Relaxed surfaces of La2Ni4GeSb3 (P4mm)

Miller indices refer to the conventional cell with roughly a = 4.4 Å, c = 9.9 Å. A slab's termination, or an adsorbate's site, needn't be the most stable one. Unless it was free, the lattice is the bulk crystal's, which may come from another functional.

A (100) slab (3 Ge, 6 La, 12 Ni and 9 Sb atoms), relaxed in r2SCAN with the first 10 atoms held:
30
Lattice="4.4263 0 0 0 9.9517 0 0 0 26.7058" pbc="T T F"
Ni 2.213 0.052 12.246
La 0 2.493 12.246
Sb 2.213 5.155 12.246
Ni 0 6.447 12.246
Ge 0 8.859 12.246
Ni 0 0.052 14.459
Sb 2.213 1.352 14.459
Ni 2.213 3.891 14.459
Sb 0 5.155 14.459
La 2.213 7.793 14.459
Sb 2.213 5.142 7.467
La 0 2.482 7.943
Ni 0 6.47 7.878
Ge 0 8.902 7.969
Ni 2.213 9.845 8.219
Ni 2.213 3.973 9.864
Sb 0 5.16 9.96
La 2.213 7.725 10.036
Ni 0 0.121 10.094
Sb 2.213 1.441 10.132
Ge 0 8.783 16.492
La 0 2.568 16.74
Sb 2.213 5.147 16.728
Ni 2.213 0.02 16.756
Ni 0 6.385 16.809
Ni 0 0.253 18.315
La 2.213 7.8 18.643
Ni 2.213 3.903 18.834
Sb 2.213 1.333 19.011
Sb 0 5.161 19.212

A (112) slab (4 Ge, 8 La, 16 Ni and 12 Sb atoms), relaxed in r2SCAN with the first 20 atoms held:
40
Lattice="6.2597 0 0 0 11.7567 0 0 0 24.9398" pbc="T T F"
Ni 3.13 3.791 10.533
Sb 3.13 9.568 10.469
Ni 1.565 7.635 11.102
Ni 4.695 7.635 11.102
La 0 10.534 11.077
Sb 1.565 1.864 11.169
Sb 4.695 1.864 11.169
La 0 4.93 11.249
Ge 3.13 5.832 11.817
Ni 3.13 11.718 11.821
Sb 0 7.902 13.119
Ni 0 2.124 13.182
La 3.13 8.868 13.726
Sb 1.565 0.197 13.819
Sb 4.695 0.197 13.819
Ni 1.565 5.968 13.751
Ni 4.695 5.968 13.751
La 3.13 3.264 13.899
Ge 0 4.166 14.466
Ni 0 10.051 14.47
Sb 0 11.169 7.753
Sb 1.63 3.458 8.288
Sb 4.63 3.458 8.288
Ni 0 5.3 8.361
La 3.13 0.444 8.536
La 3.13 6.519 8.786
Ni 1.23 9.285 8.913
Ni 5.03 9.285 8.913
Ni 0 1.628 9.153
Ge 0 7.351 9.308
Sb 3.13 6.287 15.77
Ni 3.13 0.422 15.871
Ni 1.719 4.274 16.109
Ni 4.54 4.274 16.109
La 0 7.23 16.238
La 0 1.651 16.383
Ni 3.13 8.534 16.609
Sb 1.492 10.33 16.705
Sb 4.768 10.33 16.705
Ge 3.13 2.549 16.851

A (111) slab (8 Ge, 16 La, 32 Ni and 24 Sb atoms), relaxed in r2SCAN with the first 30 atoms held:
80
Lattice="6.2597 0 0 0 20.8646 0 0 0 27.5828" pbc="T T F"
La 0 6.495 11.635
La 3.13 16.928 11.635
Ge 3.13 7.512 11.955
Ge 0 17.944 11.955
Sb 1.565 3.509 12.337
Sb 4.695 3.509 12.337
Sb 1.565 13.941 12.337
Sb 4.695 13.941 12.337
Sb 0 9.844 12.689
Sb 3.13 20.277 12.689
La 0 0.5 13.031
La 3.13 10.933 13.031
Ni 3.13 1.834 13.45
Ni 0 12.266 13.45
Ni 1.565 8.134 13.791
Ni 4.695 8.134 13.791
Ni 1.565 18.567 13.791
Ni 4.695 18.567 13.791
Ni 0 4.272 14.217
Ni 3.13 14.705 14.217
La 3.13 5.556 14.621
La 0 15.989 14.621
Ge 0 6.573 14.941
Ge 3.13 17.005 14.941
Sb 1.565 2.57 15.322
Sb 4.695 2.57 15.322
Sb 1.565 13.002 15.322
Sb 4.695 13.002 15.322
Sb 3.13 8.905 15.674
Sb 0 19.338 15.674
Ni 1.937 20.51 8.375
Ni 4.323 20.51 8.375
Ni 0 6.403 8.707
Ni 3.13 16.688 8.794
La 0 17.937 8.842
La 3.13 7.541 8.872
Sb 1.591 4.514 9.072
Sb 4.669 4.514 9.072
Sb 1.512 14.842 9.095
Sb 4.748 14.842 9.095
Ge 0 8.559 9.401
Ge 3.13 18.886 9.379
Sb 0 0.5 9.63
Sb 3.13 10.853 9.677
La 3.13 1.569 10.038
La 0 11.919 10.111
Ni 0 2.943 10.401
Ni 3.13 13.302 10.415
Ni 1.725 9.152 10.933
Ni 4.534 9.152 10.933
Ni 1.362 19.583 10.954
Ni 4.897 19.583 10.954
Ni 3.13 5.178 11.116
Ni 0 15.595 11.132
La 0 10.065 16.098
La 3.13 20.48 16.097
Ni 0 0.967 16.569
Ni 3.13 11.424 16.578
Ni 1.422 7.236 16.696
Ni 4.837 7.236 16.696
Ni 1.636 17.652 16.738
Ni 4.624 17.652 16.738
Ni 3.13 3.279 17.222
Ni 0 13.823 17.231
La 3.13 15.123 17.529
La 0 4.655 17.588
Ge 3.13 5.658 17.565
Ge 0 16.167 17.574
Sb 1.537 1.73 18.586
Sb 4.722 1.73 18.586
Sb 1.593 12.232 18.57
Sb 4.667 12.232 18.57
Sb 3.13 18.279 18.728
Sb 0 7.948 18.785
La 0 19.57 18.831
La 3.13 9.136 18.906
Ni 0 10.383 18.872
Ni 3.13 20.723 18.87
Ni 1.964 6.578 19.279
Ni 4.296 6.578 19.279

A (101) slab (3 Ge, 6 La, 12 Ni and 9 Sb atoms), relaxed in r2SCAN with the first 12 atoms held:
30
Lattice="4.4263 0 0 0 10.8917 0 0 0 27.6412" pbc="T T F"
La 0 9.572 11.733
La 2.213 4.423 11.864
Sb 2.213 1.112 12.814
Ni 0 6.442 12.763
Ni 0 2.293 13.339
Sb 2.213 7.63 13.291
Ge 0 4.497 14.32
Ni 2.213 9.95 14.323
Sb 0 0.213 14.836
Ni 2.213 5.543 14.785
La 0 7.773 15.777
La 2.213 2.624 15.909
La 2.213 6.208 8.233
Sb 2.213 2.974 8.569
Sb 2.213 9.486 9.117
Ni 0 4.184 9.269
Ni 0 8.214 9.279
Ni 2.213 0.93 10.213
Ge 0 6.205 10.437
Sb 0 2.051 10.657
Ni 2.213 7.388 10.685
Ni 0 4.682 16.774
Sb 2.213 10.185 17.042
Sb 2.213 5.913 17.233
Ni 0 0.443 17.484
Ge 0 2.729 18.296
Ni 2.213 8.076 18.404
Ni 2.213 3.754 18.46
Sb 0 9.148 19.129
La 0 5.746 19.492
